Relaxed surfaces of TiWTa2P4 (Pmm2)

Miller indices refer to the conventional cell with roughly a = 3.3 Å, b = 3.3 Å, c = 11.2 Å. A slab's termination, or an adsorbate's site, needn't be the most stable one. Unless it was free, the lattice is the bulk crystal's, which may come from another functional.

A (001) slab (4 P, 2 Ta, 1 Ti and 1 W atoms), relaxed in RPBE with the first 5 atoms held:
8
Lattice="3.3075 0 0 0 3.3269 0 0 0 24.3783" pbc="T T F"
P 0 1.663 6.178
W 1.654 0 7.213
P 0 0 9.032
Ta 1.654 1.663 9.968
P 1.654 0 11.896
Ta 0 1.663 12.845
P 1.654 1.663 14.826
Ti 0 0 15.547

A (001) slab with N added as an adsorbate (1 N, 16 P, 8 Ta, 4 Ti and 4 W atoms), relaxed in RPBE with the first 20 atoms held:
33
Lattice="0 6.6538 0 -6.6149 -3.3269 0 0 0 24.3783" pbc="T T F"
P -3.307 -1.663 6.178
P -3.307 1.663 6.178
P 0 1.663 6.178
P 0 4.99 6.178
W -4.961 0 7.213
W -1.654 0 7.213
W -4.961 3.327 7.213
W -1.654 3.327 7.213
P -3.307 0 9.032
P 0 0 9.032
P -3.307 3.327 9.032
P 0 3.327 9.032
Ta -4.961 -1.663 9.968
Ta -4.961 1.663 9.968
Ta -1.654 1.663 9.968
Ta -1.654 4.99 9.968
P -4.961 0 11.896
P -1.654 0 11.896
P -4.961 3.327 11.896
P -1.654 3.327 11.896
Ta -0.052 1.663 12.805
Ta -3.255 4.99 12.804
Ta -6.612 1.663 12.907
Ta -3.31 1.663 12.907
P -4.961 -1.663 14.48
P -4.961 1.663 14.886
P -1.714 1.663 14.948
P -1.593 4.99 14.948
Ti -6.472 -3.168 15.599
Ti -6.472 -0.159 15.599
Ti -3.449 -0.159 15.598
Ti -3.449 3.486 15.598
N -4.961 -1.663 16.309

A (001) slab with N added as an adsorbate (1 N, 16 P, 8 Ta, 4 Ti and 4 W atoms), relaxed in RPBE with the first 20 atoms held:
33
Lattice="0 6.6538 0 -6.6149 -3.3269 0 0 0 24.3783" pbc="T T F"
P -3.307 -1.663 6.178
P -3.307 1.663 6.178
P 0 1.663 6.178
P 0 4.99 6.178
W -4.961 0 7.213
W -1.654 0 7.213
W -4.961 3.327 7.213
W -1.654 3.327 7.213
P -3.307 0 9.032
P 0 0 9.032
P -3.307 3.327 9.032
P 0 3.327 9.032
Ta -4.961 -1.663 9.968
Ta -4.961 1.663 9.968
Ta -1.654 1.663 9.968
Ta -1.654 4.99 9.968
P -4.961 0 11.896
P -1.654 0 11.896
P -4.961 3.327 11.896
P -1.654 3.327 11.896
Ta -3.34 1.664 12.846
Ta 0 1.663 12.826
Ta -3.275 4.991 12.846
Ta 0 4.99 12.905
P -4.886 -1.664 14.701
P -1.73 1.663 14.7
P -5.006 1.665 14.943
P -1.61 4.992 14.942
Ti -3.309 0.001 15.52
Ti -3.307 3.327 15.52
Ti -0.001 0.22 15.716
Ti -0.001 3.109 15.714
N -0.003 1.666 16.891
